Relaxed structures from a DFT study of the asymmetric 96° grain boundary (1 -13 4)/(-1 5 5) in C49 ZrSi2

They can include metastable forms and reference structures, such as a clean host or a free molecule. Learned potentials proposed many of the starting structures, and made any amorphous part.

A form of the boundary (184 Si and 92 Zr atoms), relaxed in r2SCAN:
276
Lattice="11.8294 0 0.0086 -2.5737 12.1271 -0.009 5.0374 -1.6685 32.4413" pbc="T T T"
Si 0.644 7.151 0.138
Si 7.41 9.89 0.198
Zr 4.917 11.216 0.276
Zr 6.093 4.067 0.423
Si 3.611 5.427 0.502
Si -1.461 8.203 0.596
Si 2.389 10.343 0.84
Si 11.693 0.95 0.869
Zr 9.203 2.257 0.941
Zr 7.872 7.27 1.163
Si 5.386 8.605 1.242
Si 0.291 11.378 1.318
Si 6.676 1.359 1.5
Si 1.601 4.146 1.557
Zr -0.882 5.479 1.64
Zr 9.613 10.49 1.892
Si 4.576 2.401 1.972
Si 7.123 11.779 1.957
Si 8.448 4.522 2.203
Si 3.368 7.325 2.282
Zr 0.876 8.697 2.38
Zr 2.05 1.52 2.544
Si 11.41 2.846 2.599
Si 6.357 5.575 2.664
Si 10.216 7.772 2.962
Si 5.139 10.489 3.002
Zr 2.623 11.837 3.088
Zr 3.825 4.697 3.202
Si 1.343 6.069 3.282
Si 8.118 8.809 3.419
Si 9.428 1.561 3.684
Zr 6.901 2.832 3.725
Si 0.088 10.988 3.693
Zr 5.611 7.849 3.968
Si 3.128 9.212 4.004
Si 12.426 -0.127 4.285
Si 4.344 1.985 4.323
Si 11.186 4.807 4.353
Zr 8.676 6.032 4.419
Si 7.436 0.226 4.742
Si 2.256 3.111 4.714
Zr 7.341 11.075 4.723
Si 6.162 5.061 4.99
Si 1.117 8.07 5.107
Si 9.116 3.454 5.271
Zr 10.423 9.358 5.254
Zr 11.579 2.26 5.373
Si 4.109 6.156 5.468
Si 7.976 8.241 5.754
Si 2.91 11.066 5.789
Zr 2.85 0.389 6.022
Zr 1.589 5.436 5.984
Si 11.069 6.729 5.954
Si 5.953 9.22 6.297
Si 7.19 2.161 6.445
Zr 4.536 3.432 6.542
Zr 3.373 8.441 6.688
Si 0.928 9.937 6.844
Si 10.088 0.633 6.93
Si 9.538 11.414 6.891
Si 1.856 2.9 7.013
Si 9.083 6.443 7.131
Si 5.272 0.823 7.32
Zr 6.334 6.314 7.339
Zr 5.196 11.455 7.49
Si 11.779 4.129 7.63
Si 3.702 5.859 7.774
Zr 9.206 3.599 8.02
Si 6.558 3.617 8.328
Zr 8.315 8.89 8.346
Si 11.045 9.215 8.286
Si 3.218 1.796 8.473
Si 5.374 8.505 8.515
Zr 12.141 1.428 8.711
Si 2.008 7.235 8.807
Zr 11.139 6.521 8.956
Si 9.352 1.085 9.107
Si 8.24 5.952 9.25
Si 5.908 -0.183 9.293
Zr 0.617 11.421 9.478
Zr 2.228 4.357 9.561
Si 5.019 5.035 9.643
Si 9.731 10.92 9.575
Si 11.173 3.723 9.907
Si 6.394 10.098 9.869
Zr 3.444 9.327 10.171
Si 7.855 2.742 10.29
Si 0.675 8.758 10.294
Zr 5.106 2.295 10.384
Si 2.213 1.549 10.636
Si 9.254 7.691 10.587
Zr 6.334 7.151 10.818
Si 10.778 0.492 10.996
Si 3.524 6.637 10.95
Zr 7.939 0.063 11.163
Si 12.145 5.473 11.248
Si 2.474 11.534 11.402
Zr 9.24 4.86 11.501
Si 6.457 4.433 11.711
Si 11.067 10.419 11.684
Zr 8.296 9.946 11.824
Si 3.156 3.303 11.96
Si 5.403 9.372 12.006
Zr 12.107 2.651 12.209
Si 9.332 2.183 12.389
Si 2.116 8.237 12.385
Zr 11.182 7.718 12.517
Si 6.016 1.134 12.728
Si 8.281 7.114 12.712
Zr 3.136 0.469 12.934
Si 12.214 -0.041 13.093
Si 4.998 6.07 13.057
Zr 2.23 5.542 13.192
Si 11.183 4.915 13.404
Si 6.351 11.028 13.421
Zr 3.462 10.397 13.636
Si 7.882 3.837 13.766
Si 0.682 9.893 13.784
Zr 5.094 3.371 13.912
Si 2.219 2.741 14.114
Si 9.237 8.804 14.109
Zr 6.341 8.196 14.312
Si 10.759 1.625 14.473
Si 3.561 7.706 14.469
Zr 7.977 1.147 14.619
Si 5.085 0.529 14.839
Si 12.121 6.6 14.809
Zr 9.225 5.971 15.005
Si 13.634 -0.58 15.175
Si 6.44 5.508 15.175
Zr 8.29 11.056 15.323
Si 3.159 4.426 15.51
Si 5.395 10.431 15.535
Zr 12.096 3.777 15.713
Si 9.321 3.289 15.875
Si 2.113 9.351 15.872
Zr 11.176 8.85 16.025
Si 6.041 2.229 16.213
Si 8.252 8.229 16.227
Zr 3.117 1.609 16.416
Si 12.18 1.107 16.569
Si 4.972 7.169 16.566
Zr 2.197 6.681 16.728
Si 8.899 0.028 16.906
Si 11.134 6.032 16.931
Zr 6.003 -0.598 17.118
Si 7.853 4.951 17.266
Si 0.66 11.038 17.266
Zr 5.068 4.487 17.436
Si 2.172 3.858 17.632
Si 9.208 9.929 17.601
Zr 6.317 9.312 17.822
Si 10.732 2.753 17.972
Si 3.534 8.833 17.967
Zr 7.952 2.262 18.129
Si 5.056 1.655 18.332
Si 12.074 7.718 18.327
Zr 9.199 7.087 18.529
Si 13.611 0.566 18.657
Si 6.411 6.622 18.675
Zr 10.831 0.061 18.805
Si 7.942 -0.569 19.02
Si 3.11 5.544 19.037
Zr 12.063 4.916 19.249
Si 2.079 10.5 19.348
Si 9.295 4.388 19.384
Zr 11.157 9.99 19.507
Si 6.012 3.345 19.729
Si 8.277 9.325 19.713
Zr 3.111 2.741 19.924
Si 12.177 2.221 20.056
Si 4.961 8.276 20.052
Zr 2.186 7.808 20.232
Si 8.89 1.086 20.435
Si 11.137 7.155 20.48
Zr 5.998 0.513 20.617
Si 7.836 6.026 20.73
Si 3.226 0.039 20.757
Zr 5.053 5.599 20.94
Si 11.82 -1.075 21.038
Si 2.148 4.985 21.193
Zr 6.354 10.396 21.278
Si 3.515 9.967 21.445
Si 10.769 3.821 21.491
Zr 7.959 3.308 21.623
Si 12.081 8.909 21.805
Si 5.039 2.768 21.854
Si 13.618 1.7 22.147
Zr 9.187 8.163 22.057
Si 6.438 7.717 22.15
Zr 10.849 1.132 22.27
Si 3.121 6.736 22.534
Si 7.899 0.361 22.571
Si 9.274 5.423 22.798
Si 4.562 -0.461 22.865
Zr 12.065 6.102 22.88
Zr 13.676 -0.963 22.963
Si 8.386 10.641 23.148
Si 6.053 4.507 23.191
Si 4.941 9.374 23.333
Zr 3.154 3.938 23.485
Si 12.285 3.223 23.634
Zr 2.153 9.031 23.73
Si 8.92 1.953 23.926
Si 11.075 8.662 23.968
Zr 5.978 1.569 24.095
Si 7.735 6.841 24.113
Si 3.248 1.244 24.154
Zr 5.087 6.859 24.421
Si 10.591 4.599 24.667
Si 2.514 6.329 24.811
Zr 9.097 -0.996 24.951
Zr 7.959 4.144 25.102
Si 9.021 9.636 25.121
Si 5.21 4.015 25.31
Si 12.437 7.559 25.428
Si 4.756 -0.955 25.55
Si 4.205 9.826 25.511
Si 13.365 0.521 25.597
Zr 10.92 2.017 25.753
Zr 9.758 7.026 25.899
Si 7.103 8.298 25.996
Si 8.34 1.239 26.144
Zr 11.443 10.07 26.419
Si 3.224 3.73 26.487
Zr 12.704 5.022 26.457
Si 11.383 -0.607 26.652
Si 6.317 2.217 26.687
Si 10.184 4.302 26.973
Zr 2.714 8.198 27.068
Zr 3.87 1.101 27.187
Si 5.177 7.004 27.17
Si 13.176 2.389 27.334
Si 8.131 5.397 27.451
Zr 6.952 -0.617 27.718
Si 12.038 7.348 27.727
Si 6.857 10.232 27.699
Zr 5.617 4.427 28.022
Si 3.107 5.651 28.088
Si 9.95 8.474 28.118
Si 1.867 10.585 28.156
Si 11.165 1.247 28.437
Zr 8.682 2.609 28.473
Si 14.206 -0.529 28.748
Zr 7.392 7.627 28.716
Si 4.865 8.898 28.757
Si 6.175 1.649 29.022
Si 12.95 4.389 29.158
Zr 10.468 5.762 29.239
Zr 11.67 -1.378 29.353
Si 9.154 -0.03 29.439
Si 4.077 2.686 29.479
Si 7.937 4.884 29.776
Si 2.883 7.612 29.842
Zr 12.243 8.938 29.897
Zr 13.417 1.762 30.061
Si 10.925 3.133 30.159
Si 5.845 5.937 30.238
Si 7.17 -1.321 30.483
Zr 4.681 -0.032 30.549
Si 9.718 8.057 30.469
Zr 15.175 4.979 30.801
Si 12.693 6.313 30.883
Si 7.617 9.1 30.941
Si 14.003 -0.919 31.123
Si 8.907 1.853 31.199
Zr 6.421 3.189 31.278
Zr 5.09 8.202 31.5
Si 11.904 0.115 31.601
Si 2.601 9.508 31.572
Si 15.754 2.256 31.845
Si 10.682 5.032 31.939
Zr 8.2 6.392 32.018
Zr 9.377 -0.758 32.165
Si 6.884 0.569 32.243
Si 13.649 3.308 32.303

A form of the boundary (184 Si and 92 Zr atoms), relaxed in r2SCAN:
276
Lattice="11.8294 0 0.004 -2.5737 12.1271 0.0103 5.0506 -1.7163 32.4379" pbc="T T T"
Si 0.644 7.151 0.138
Si 7.409 9.89 0.198
Zr 4.917 11.216 0.276
Zr 6.093 4.067 0.422
Si 3.611 5.427 0.502
Si -1.461 8.203 0.596
Si 2.389 10.343 0.84
Si 11.693 0.95 0.869
Zr 9.203 2.257 0.941
Zr 7.872 7.27 1.163
Si 5.386 8.605 1.242
Si 0.291 11.377 1.318
Si 6.677 1.359 1.5
Si 1.601 4.145 1.557
Zr -0.881 5.479 1.64
Zr 9.613 10.49 1.892
Si 4.576 2.401 1.972
Si 7.123 11.779 1.957
Si 8.449 4.522 2.203
Si 3.369 7.325 2.282
Zr 0.876 8.697 2.38
Zr 2.05 1.519 2.544
Si 11.411 2.846 2.599
Si 6.357 5.575 2.664
Si 10.217 7.772 2.962
Si 5.139 10.489 3.002
Zr 2.623 11.836 3.088
Zr 3.826 4.696 3.202
Si 1.344 6.069 3.282
Si 8.119 8.809 3.42
Si 9.429 1.56 3.684
Zr 6.902 2.832 3.725
Si 0.087 10.987 3.694
Zr 5.611 7.849 3.968
Si 3.129 9.211 4.004
Si 12.426 -0.128 4.286
Si 4.345 1.984 4.323
Si 11.187 4.807 4.353
Zr 8.677 6.032 4.419
Si 7.437 0.226 4.743
Si 2.257 3.109 4.714
Zr 7.341 11.075 4.723
Si 6.163 5.061 4.989
Si 1.118 8.069 5.106
Si 9.117 3.454 5.271
Zr 10.424 9.356 5.257
Zr 11.58 2.259 5.373
Si 4.11 6.155 5.467
Si 7.977 8.241 5.755
Si 2.911 11.065 5.788
Zr 2.85 0.388 6.023
Zr 1.59 5.435 5.983
Si 11.07 6.728 5.955
Si 5.954 9.22 6.297
Si 7.19 2.16 6.446
Zr 4.536 3.431 6.542
Zr 3.375 8.441 6.687
Si 0.931 9.936 6.844
Si 10.092 0.63 6.931
Si 9.54 11.411 6.897
Si 1.856 2.898 7.013
Si 9.084 6.441 7.132
Si 5.273 0.822 7.319
Zr 6.334 6.313 7.339
Zr 5.197 11.455 7.49
Si 11.78 4.13 7.631
Si 3.702 5.859 7.774
Zr 9.206 3.601 8.02
Si 6.558 3.617 8.329
Zr 8.317 8.887 8.348
Si 11.047 9.215 8.286
Si 3.219 1.797 8.473
Si 5.375 8.505 8.515
Zr 12.141 1.43 8.711
Si 2.01 7.237 8.809
Zr 11.14 6.522 8.956
Si 9.353 1.086 9.106
Si 5.908 -0.182 9.292
Si 8.24 5.954 9.251
Zr 0.617 11.421 9.478
Zr 2.229 4.357 9.561
Si 5.019 5.036 9.643
Si 9.73 10.92 9.574
Si 11.173 3.724 9.908
Si 6.395 10.098 9.869
Zr 3.445 9.327 10.172
Si 7.855 2.742 10.29
Si 0.676 8.759 10.296
Zr 5.107 2.295 10.385
Si 2.213 1.549 10.636
Si 9.255 7.691 10.589
Zr 6.334 7.151 10.819
Si 10.779 0.492 10.996
Si 3.525 6.638 10.951
Zr 7.94 0.064 11.162
Si 12.146 5.474 11.249
Si 5.048 -0.592 11.392
Zr 9.24 4.86 11.501
Si 6.458 4.433 11.711
Si 11.068 10.42 11.684
Zr 8.296 9.947 11.824
Si 3.157 3.304 11.961
Si 5.404 9.373 12.006
Zr 12.107 2.651 12.209
Si 9.332 2.183 12.389
Si 2.117 8.238 12.385
Zr 11.182 7.718 12.518
Si 6.017 1.134 12.729
Si 8.281 7.114 12.713
Zr 3.137 0.469 12.934
Si 12.215 -0.04 13.093
Si 4.999 6.071 13.058
Zr 2.231 5.543 13.192
Si 11.183 4.916 13.404
Si 6.352 11.029 13.421
Zr 3.462 10.398 13.637
Si 7.883 3.838 13.767
Si 0.682 9.893 13.785
Zr 5.094 3.372 13.912
Si 2.219 2.741 14.114
Si 9.238 8.805 14.11
Zr 6.342 8.197 14.313
Si 10.759 1.626 14.474
Si 3.562 7.706 14.47
Zr 7.977 1.147 14.619
Si 5.086 0.53 14.84
Si 12.121 6.6 14.81
Zr 9.226 5.972 15.006
Si 13.634 -0.579 15.176
Si 6.44 5.509 15.176
Zr 8.29 11.057 15.324
Si 3.16 4.427 15.51
Si 5.395 10.432 15.535
Zr 12.096 3.778 15.713
Si 9.322 3.29 15.875
Si 2.114 9.352 15.873
Zr 11.176 8.85 16.026
Si 6.041 2.23 16.214
Si 8.265 8.181 16.238
Zr 3.13 1.561 16.426
Si 12.193 1.059 16.579
Si 4.985 7.121 16.577
Zr 2.21 6.633 16.739
Si 8.911 -0.021 16.917
Si 11.147 5.984 16.942
Zr 6.016 -0.646 17.129
Si 7.866 4.902 17.277
Si 0.672 10.99 17.277
Zr 5.081 4.439 17.446
Si 2.185 3.81 17.642
Si 9.22 9.881 17.612
Zr 6.329 9.264 17.833
Si 10.745 2.705 17.982
Si 3.547 8.785 17.978
Zr 7.965 2.214 18.139
Si 5.069 1.606 18.342
Si 12.087 7.67 18.338
Zr 9.212 7.039 18.54
Si 13.624 0.517 18.668
Si 6.424 6.573 18.686
Zr 10.844 0.013 18.816
Si 7.954 -0.618 19.031
Si 3.123 5.495 19.048
Zr 12.075 4.868 19.26
Si 9.308 4.34 19.395
Si 2.092 10.451 19.359
Zr 11.169 9.942 19.518
Si 6.025 3.297 19.739
Si 8.289 9.277 19.723
Zr 3.124 2.692 19.934
Si 12.189 2.173 20.067
Si 4.974 8.228 20.063
Zr 2.199 7.76 20.243
Si 8.902 1.038 20.446
Si 11.149 7.107 20.492
Zr 6.01 0.464 20.628
Si 7.849 5.977 20.741
Si 3.239 -0.009 20.768
Zr 5.066 5.55 20.951
Si 9.258 11.003 21.06
Si 2.16 4.937 21.203
Zr 6.367 10.347 21.29
Si 10.782 3.773 21.501
Si 3.528 9.919 21.456
Zr 7.972 3.26 21.634
Si 12.094 8.862 21.816
Si 5.052 2.72 21.864
Zr 9.2 8.116 22.067
Si 13.63 1.651 22.156
Si 6.451 7.668 22.162
Zr 10.861 1.084 22.281
Si 3.134 6.687 22.544
Si 7.911 0.312 22.584
Si 9.287 5.375 22.809
Si 4.576 -0.509 22.878
Zr 12.078 6.053 22.891
Zr 13.689 -1.01 22.974
Si 6.066 4.456 23.201
Si 8.398 10.593 23.16
Si 4.954 9.325 23.346
Zr 3.166 3.889 23.496
Si 12.296 3.174 23.643
Zr 2.166 8.981 23.741
Si 8.932 1.906 23.938
Si 11.087 8.614 23.979
Zr 5.99 1.524 24.105
Si 7.748 6.794 24.123
Si 3.259 1.196 24.166
Zr 5.1 6.81 24.432
Si 10.604 4.552 24.678
Si 2.526 6.281 24.821
Zr 9.109 -1.044 24.962
Zr 7.972 4.098 25.113
Si 9.033 9.588 25.133
Si 5.222 3.97 25.321
Si 12.45 7.512 25.439
Si 4.214 9.781 25.521
Si 4.766 -1.001 25.555
Si 13.376 0.475 25.608
Zr 10.931 1.97 25.765
Zr 9.77 6.98 25.911
Si 7.116 8.25 26.007
Si 8.352 1.191 26.155
Zr 11.456 10.023 26.429
Si 3.237 3.683 26.497
Zr 12.717 4.976 26.469
Si 11.395 -0.654 26.664
Si 6.33 2.17 26.697
Si 10.196 4.255 26.985
Zr 2.726 8.152 27.079
Zr 3.882 1.055 27.195
Si 5.19 6.957 27.181
Si 13.188 2.342 27.346
Si 8.144 5.35 27.463
Zr 6.965 -0.664 27.73
Si 12.05 7.301 27.738
Si 6.87 10.185 27.71
Zr 5.629 4.379 28.033
Si 3.12 5.604 28.099
Si 9.962 8.427 28.13
Si 1.88 10.539 28.166
Si 11.177 1.2 28.449
Zr 8.695 2.562 28.485
Zr 7.404 7.579 28.727
Si 14.219 -0.576 28.758
Si 4.878 8.85 28.768
Si 6.187 1.602 29.033
Si 12.963 4.342 29.17
Zr 10.48 5.714 29.25
Zr 11.683 -1.425 29.364
Si 9.167 -0.078 29.45
Si 4.089 2.639 29.49
Si 7.95 4.836 29.788
Si 2.896 7.565 29.854
Zr 12.256 8.892 29.908
Zr 13.43 1.714 30.072
Si 10.938 3.086 30.171
Si 5.858 5.889 30.249
Si 7.183 -1.369 30.495
Si 9.731 8.01 30.481
Zr 4.694 -0.079 30.56
Zr 15.188 4.932 30.812
Si 12.705 6.265 30.895
Si 7.629 9.052 30.952
Si 14.016 -0.966 31.134
Si 8.92 1.805 31.21
Zr 6.435 3.141 31.289
Zr 5.103 8.154 31.511
Si 11.917 0.068 31.613
Si 2.614 9.461 31.583
Si 15.767 2.208 31.856
Si 10.695 4.984 31.95
Zr 8.213 6.344 32.03
Zr 9.39 -0.805 32.176
Si 6.897 0.521 32.254
Si 13.662 3.26 32.314
